Relaxed structures from a DFT study of an ordered monolayer of the silanetriol C6H8O3Si (O-H* + R-Si(OH)3 → O-Si(OH)2R* + H2O, R = phenyl) on β-Si3N4(0001) with 6.0 OH and 6.0 NH per nm²

They can include metastable forms, forms that only their symmetry keeps from distorting, and reference structures, such as a clean host or a free molecule. Many lattices were held, and may come from another functional. Learned potentials proposed many of the starting structures, and made any amorphous part.

A slab (12 C, 24 H, 20 N, 7 O and 17 Si atoms), relaxed in rev-vdW-DF2 with the first 20 atoms held:
80
Lattice="6.5791 3.7984 0 -6.5791 3.7984 0 0 0 36" pbc="T T F"
H 1.971 1.461 1
H 4.328 4.775 1
H 0.28 5.159 1
H -0.657 2.727 1.36
H -3.89 3.005 1.359
H -2.033 5.664 1.36
Si 1.52 2.207 2.197
N -0.203 2.392 2.197
N -4.406 2.779 2.197
N 2.193 3.798 2.197
Si 3.908 4.011 2.197
Si 1.152 5.177 2.197
N -1.97 6.225 2.197
N 1.97 1.372 3.649
Si -1.152 2.42 3.649
Si -3.908 3.586 3.649
N -2.193 3.798 3.649
N 4.406 4.818 3.649
N 0.203 5.205 3.649
Si -1.52 5.389 3.649
Si 1.511 2.202 5.111
N -0.221 2.385 5.112
N -4.391 2.784 5.098
N 2.193 3.795 5.125
Si 3.913 4.005 5.119
Si 1.156 5.182 5.11
N -1.958 6.213 5.117
N 1.97 1.369 6.564
Si -1.156 2.401 6.589
Si -3.898 3.591 6.563
N 4.394 4.8 6.596
N 0.222 5.208 6.576
Si -1.498 5.398 6.596
N -2.18 3.803 6.679
N -4.368 2.695 7.936
Si 1.527 2.178 8.033
N -0.162 2.37 7.978
Si 1.17 5.147 8.03
N -1.954 6.269 8.018
N 2.18 3.762 8.144
Si 3.88 4.009 8.064
H -3.697 2.782 8.702
H -0.57 2.809 8.81
H -2.154 5.66 8.823
O 1.991 1.365 9.374
O 4.191 4.817 9.485
O 0.361 5.209 9.482
H -0.221 5.996 9.607
H 1.696 6.322 10.483
O 6.231 3.772 10.698
H -1.798 4.127 10.748
Si -1.515 1.141 10.847
O -0.937 2.7 10.756
Si -4.014 4.647 10.793
O -2.392 4.927 10.817
O -4.243 3.027 11.041
H 1.963 3.733 11.161
H -0.136 2.917 11.287
H 0.042 7.273 11.541
C 1.652 3.221 12.08
C 1.813 1.825 12.196
C 4.428 4.725 12.592
H -1.814 6.378 12.626
H -2.539 3.029 12.938
H 0.965 5.051 12.997
C 1.078 3.969 13.113
C 4.518 3.466 13.22
C 1.406 1.211 13.394
C -2.497 2.034 13.385
H -5.051 3.927 13.516
C 0.669 3.335 14.288
C 0.839 1.956 14.43
C 4.259 3.32 14.583
C -2.769 1.889 14.746
H -2.257 6.129 15.045
H 0.214 3.916 15.095
H 0.505 1.454 15.342
H -3.039 2.766 15.342
C 3.899 4.431 15.349
H 3.687 4.318 16.415

A slab (12 C, 24 H, 20 N, 7 O and 17 Si atoms), relaxed in rev-vdW-DF2 with the first 20 atoms held:
80
Lattice="6.5791 3.7984 0 -6.5791 3.7984 0 0 0 36" pbc="T T F"
H 1.971 1.461 1
H 4.328 4.775 1
H 0.28 5.159 1
H -0.657 2.727 1.36
H -3.89 3.005 1.359
H -2.033 5.664 1.36
Si 1.52 2.207 2.197
N -0.203 2.392 2.197
N -4.406 2.779 2.197
N 2.193 3.798 2.197
Si 3.908 4.011 2.197
Si 1.152 5.177 2.197
N -1.97 6.225 2.197
N 1.97 1.372 3.649
Si -1.152 2.42 3.649
Si -3.908 3.586 3.649
N -2.193 3.798 3.649
N 4.406 4.818 3.649
N 0.203 5.205 3.649
Si -1.52 5.389 3.649
Si 1.52 2.201 5.108
N -0.21 2.384 5.104
N -4.407 2.791 5.107
N 2.189 3.799 5.133
Si 3.909 4.013 5.115
Si 1.149 5.184 5.124
N -1.957 6.219 5.114
N 2.018 1.392 6.557
Si -1.144 2.402 6.575
Si -3.893 3.591 6.569
N 4.353 4.843 6.576
N 0.223 5.206 6.61
Si -1.509 5.386 6.584
N -2.179 3.789 6.654
N -0.124 2.357 7.941
Si 1.571 2.189 8.046
N -4.389 2.726 8.003
Si 3.914 4.021 8.044
N -1.967 6.275 7.976
Si 1.144 5.149 8.088
N 2.204 3.791 8.217
H -3.601 2.662 8.66
H -0.625 2.342 8.831
H -1.335 6.072 8.756
H -4.715 4.114 9.126
O 2.068 1.27 9.335
O 4.459 4.789 9.412
O 0.2 5.313 9.461
H -2.698 4.817 9.876
O -2.069 4.19 10.321
O 0.379 3.057 10.654
Si -0.482 4.46 10.708
H 2.188 3.162 10.855
H -3.265 3.084 10.984
Si 3.853 4.753 10.964
O -3.754 2.233 11.144
H -6.412 3.767 11.13
H 0.176 2.339 11.296
O 3.07 3.351 11.262
C -0.079 0.507 12.051
C -1.355 1.083 12.218
C -0.422 5.031 12.479
H -2.508 5.62 12.55
H 1.645 4.451 12.8
H -4.696 3.979 12.882
C 0.902 0.634 13.039
C -1.593 5.468 13.126
C 0.734 4.838 13.258
C -1.62 1.77 13.419
H -2.599 2.237 13.57
C 0.617 1.324 14.219
C -0.647 1.885 14.412
C -1.593 5.749 14.493
C 0.734 5.12 14.623
H 1.386 1.426 14.989
H -2.509 6.111 14.97
H 1.648 4.97 15.207
C -0.428 5.584 15.244
H -0.867 2.441 15.327
H -0.425 5.815 16.313

A slab (12 C, 24 H, 20 N, 7 O and 17 Si atoms), relaxed in rev-vdW-DF2 with the first 20 atoms held:
80
Lattice="6.5791 3.7984 0 -6.5791 3.7984 0 0 0 36" pbc="T T F"
H 1.971 1.461 1
H 4.328 4.775 1
H 0.28 5.159 1
H -0.657 2.727 1.36
H -3.89 3.005 1.359
H -2.033 5.664 1.36
Si 1.52 2.207 2.197
N -0.203 2.392 2.197
N -4.406 2.779 2.197
N 2.193 3.798 2.197
Si 3.908 4.011 2.197
Si 1.152 5.177 2.197
N -1.97 6.225 2.197
N 1.97 1.372 3.649
Si -1.152 2.42 3.649
Si -3.908 3.586 3.649
N -2.193 3.798 3.649
N 4.406 4.818 3.649
N 0.203 5.205 3.649
Si -1.52 5.389 3.649
Si 1.516 2.207 5.115
N -0.216 2.394 5.114
N -4.406 2.797 5.116
N 2.194 3.801 5.116
Si 3.913 4.007 5.109
Si 1.152 5.183 5.109
N -1.97 6.209 5.105
N 1.973 1.394 6.587
Si -1.149 2.407 6.592
Si -3.93 3.595 6.6
N 4.401 4.817 6.565
N 0.198 5.181 6.559
Si -1.522 5.383 6.576
N -2.202 3.788 6.706
N -0.153 2.356 8.01
N -4.507 2.773 7.999
Si 3.895 4.032 8.028
Si 1.126 5.151 8.021
N -1.989 6.274 7.959
Si 1.561 2.24 8.053
N 2.197 3.83 8.099
H -3.88 2.847 8.817
H -0.558 2.901 8.78
H -2.208 5.686 8.767
O 0.18 5.076 9.368
H 0.22 7.27 9.425
O 2.119 1.604 9.466
O 4.304 4.766 9.453
H -1.322 1.173 9.563
O -6.331 3.815 10.347
H 4.753 2.986 10.731
O -3.729 3.198 10.727
Si -4.817 4.404 10.716
H -2.75 3.292 10.86
O -1.05 3.409 10.948
Si -0.446 4.976 10.87
O -1.844 5.843 11.007
H 2.424 4.259 11.33
H -0.65 2.859 11.655
C 2.038 4.717 12.247
H -0.651 1.161 12.327
C 0.715 5.184 12.299
C 1.51 1.284 12.435
C 0.208 1.442 12.948
H -2.973 5.148 12.957
H 3.91 4.493 13.29
C 2.885 4.87 13.344
C -3.995 5.286 13.316
C 0.26 5.788 13.486
H -0.767 6.163 13.544
C -0.014 1.865 14.261
C 2.427 5.492 14.506
C 2.368 1.878 14.637
H -1.036 2.007 14.623
C 1.109 5.945 14.582
C 1.071 2.092 15.107
H 3.223 2.036 15.302
H 3.096 5.619 15.362
H 0.748 6.44 15.487
H 0.906 2.428 16.134

A slab (6 C, 18 H, 20 N, 5 O and 16 Si atoms), relaxed in rev-vdW-DF2 with the first 20 atoms held:
65
Lattice="6.5791 3.7984 0 -6.5791 3.7984 0 0 0 36" pbc="T T F"
H 1.971 1.461 1
H 4.328 4.775 1
H 0.28 5.159 1
H -0.657 2.727 1.36
H -3.89 3.005 1.359
H -2.033 5.664 1.36
Si 1.52 2.207 2.197
N -0.203 2.392 2.197
N -4.406 2.779 2.197
N 2.193 3.798 2.197
Si 3.908 4.011 2.197
Si 1.152 5.177 2.197
N -1.97 6.225 2.197
N 1.97 1.372 3.649
Si -1.152 2.42 3.649
Si -3.908 3.586 3.649
N -2.193 3.798 3.649
N 4.406 4.818 3.649
N 0.203 5.205 3.649
Si -1.52 5.389 3.649
Si 1.514 2.204 5.116
N -0.219 2.387 5.115
N -4.399 2.789 5.11
N 2.195 3.797 5.12
Si 3.913 4.005 5.114
Si 1.155 5.181 5.103
N -1.961 6.213 5.111
N 1.974 1.389 6.578
Si -1.155 2.404 6.593
Si -3.918 3.598 6.583
N 4.393 4.808 6.583
N 0.21 5.18 6.556
Si -1.511 5.387 6.583
N -2.194 3.794 6.685
N -0.16 2.359 7.994
N -4.446 2.729 7.968
Si 3.888 4.017 8.042
Si 1.142 5.138 8.009
N -1.988 6.266 7.981
Si 1.54 2.191 8.065
N 2.191 3.788 8.148
H -0.633 2.707 8.831
H -3.959 3.019 8.818
H -2.167 5.655 8.783
O 2.039 1.42 9.443
O 0.186 5.128 9.36
O 4.366 4.774 9.476
H 1.353 0.853 9.875
H 3.602 4.989 10.059
H 5.745 4.066 10.28
O -0.007 7.517 10.729
Si 0.326 5.903 10.786
O 1.946 5.787 11.173
H 0.259 3.094 11.643
H -4.243 2.631 11.799
C -0.82 4.964 11.917
C -0.615 3.579 12.092
H 4.414 2.813 12.335
C -1.969 5.545 12.477
C -1.519 2.807 12.821
H -1.34 1.736 12.945
C -2.881 4.774 13.205
C -2.652 3.407 13.385
H -3.772 5.243 13.632
H -3.348 2.808 13.98

A slab (6 C, 18 H, 20 N, 5 O and 16 Si atoms), relaxed in rev-vdW-DF2 with the first 20 atoms held:
65
Lattice="6.5791 3.7984 0 -6.5791 3.7984 0 0 0 36" pbc="T T F"
H 1.971 1.461 1
H 4.328 4.775 1
H 0.28 5.159 1
H -0.657 2.727 1.36
H -3.89 3.005 1.359
H -2.033 5.664 1.36
Si 1.52 2.207 2.197
N -0.203 2.392 2.197
N -4.406 2.779 2.197
N 2.193 3.798 2.197
Si 3.908 4.011 2.197
Si 1.152 5.177 2.197
N -1.97 6.225 2.197
N 1.97 1.372 3.649
Si -1.152 2.42 3.649
Si -3.908 3.586 3.649
N -2.193 3.798 3.649
N 4.406 4.818 3.649
N 0.203 5.205 3.649
Si -1.52 5.389 3.649
Si 1.51 2.201 5.12
N -0.219 2.39 5.112
N -4.4 2.795 5.113
N 2.194 3.795 5.138
Si 3.915 4.006 5.111
Si 1.155 5.184 5.109
N -1.968 6.211 5.104
N 1.933 1.374 6.599
Si -1.162 2.41 6.582
Si -3.916 3.596 6.592
N 4.4 4.809 6.574
N 0.214 5.195 6.563
Si -1.512 5.39 6.573
N -2.193 3.797 6.669
N -2.059 6.248 7.939
N -0.184 2.417 8.027
N -4.42 2.736 7.985
Si 3.884 4.023 8.043
Si 1.133 5.177 8.035
Si 1.539 2.211 8.072
N 2.179 3.811 8.209
H -0.485 3.177 8.656
H -3.83 2.891 8.808
H -2.019 5.705 8.803
H -1.254 1.417 9.201
O 0.082 5.164 9.293
O 4.454 4.78 9.411
O 1.984 1.376 9.455
H 2.167 1.982 10.208
H -5.094 3.717 10.458
H 4.967 3.395 10.7
Si 0.118 5.711 10.867
O 1.388 6.729 11.049
O -1.361 6.366 11.177
H 2.562 4.421 11.829
C 0.405 4.189 11.877
H -1.684 3.622 12.049
C 1.73 3.764 12.103
C -0.646 3.322 12.226
C 1.995 2.512 12.667
C -0.382 2.07 12.789
H 3.031 2.201 12.832
H -1.208 1.402 13.047
C 0.936 1.664 13.009
H 1.141 0.679 13.43

A slab (6 C, 18 H, 20 N, 5 O and 16 Si atoms), relaxed in rev-vdW-DF2 with the first 20 atoms held:
65
Lattice="6.5791 3.7984 0 -6.5791 3.7984 0 0 0 36" pbc="T T F"
H 1.971 1.461 1
H 4.328 4.775 1
H 0.28 5.159 1
H -0.657 2.727 1.36
H -3.89 3.005 1.359
H -2.033 5.664 1.36
Si 1.52 2.207 2.197
N -0.203 2.392 2.197
N -4.406 2.779 2.197
N 2.193 3.798 2.197
Si 3.908 4.011 2.197
Si 1.152 5.177 2.197
N -1.97 6.225 2.197
N 1.97 1.372 3.649
Si -1.152 2.42 3.649
Si -3.908 3.586 3.649
N -2.193 3.798 3.649
N 4.406 4.818 3.649
N 0.203 5.205 3.649
Si -1.52 5.389 3.649
Si 1.509 2.202 5.117
N -0.221 2.396 5.114
N -4.397 2.792 5.113
N 2.194 3.797 5.135
Si 3.915 4.004 5.111
Si 1.156 5.185 5.111
N -1.965 6.209 5.105
N 1.929 1.374 6.585
Si -1.159 2.406 6.588
Si -3.918 3.601 6.59
N 4.41 4.799 6.577
N 0.214 5.206 6.573
Si -1.512 5.39 6.578
N -2.192 3.795 6.677
N -0.186 2.401 8.039
N -4.405 2.732 7.991
Si 3.876 4.011 8.038
Si 1.142 5.174 8.039
N -2.054 6.241 7.952
Si 1.542 2.196 8.079
N 2.174 3.803 8.186
H -0.483 3.16 8.669
H -3.737 2.804 8.764
H -2.247 5.642 8.759
H -1.278 1.41 9.215
O 0.13 5.179 9.334
O 2.081 1.434 9.426
O 4.419 4.788 9.412
H -4.887 4.38 9.727
H 4.801 3.357 10.669
Si -0.02 5.727 10.875
O 1.162 6.899 11.008
O -1.503 6.353 11.179
H -5.515 3.748 11.736
H 2.414 4.304 11.667
C 0.262 4.243 11.955
C 1.573 3.75 12.097
H -1.83 3.835 12.36
C -0.801 3.482 12.477
H 2.849 2.183 12.842
C 1.822 2.546 12.758
C -0.558 2.274 13.136
C 0.755 1.811 13.284
H -1.392 1.693 13.537
H 0.945 0.884 13.835

A slab (12 H, 20 N, 3 O and 15 Si atoms), relaxed in rev-vdW-DF2 with the first 20 atoms held:
50
Lattice="6.5791 3.7984 0 -6.5791 3.7984 0 0 0 36" pbc="T T F"
H 1.971 1.461 1
H 4.328 4.775 1
H 0.28 5.159 1
H -0.657 2.727 1.36
H -3.89 3.005 1.359
H -2.033 5.664 1.36
Si 1.52 2.207 2.197
N -0.203 2.392 2.197
N -4.406 2.779 2.197
N 2.193 3.798 2.197
Si 3.908 4.011 2.197
Si 1.152 5.177 2.197
N -1.97 6.225 2.197
N 1.97 1.372 3.649
Si -1.152 2.42 3.649
Si -3.908 3.586 3.649
N -2.193 3.798 3.649
N 4.406 4.818 3.649
N 0.203 5.205 3.649
Si -1.52 5.389 3.649
Si 1.512 2.203 5.111
N -0.219 2.392 5.112
N -4.395 2.788 5.106
N 2.19 3.799 5.136
Si 3.912 4.002 5.113
Si 1.152 5.188 5.114
N -1.963 6.208 5.114
N 1.971 1.382 6.566
Si -1.151 2.403 6.589
Si -3.915 3.594 6.577
N 4.404 4.797 6.584
N 0.217 5.226 6.578
Si -1.507 5.384 6.589
N -2.194 3.792 6.68
N -0.152 2.379 7.973
N -4.398 2.723 7.995
Si 3.895 4.019 8.046
N -2.008 6.232 8.025
Si 1.534 2.196 8.051
Si 1.134 5.143 8.062
N 2.194 3.785 8.201
H -3.601 2.639 8.64
H -2.518 5.597 8.658
H -0.63 2.626 8.841
H -4.71 4.197 9.276
H -0.584 5.78 9.271
O 2.073 1.359 9.369
O 4.373 4.936 9.36
O 0.179 5.167 9.4
H 3.891 4.709 10.176
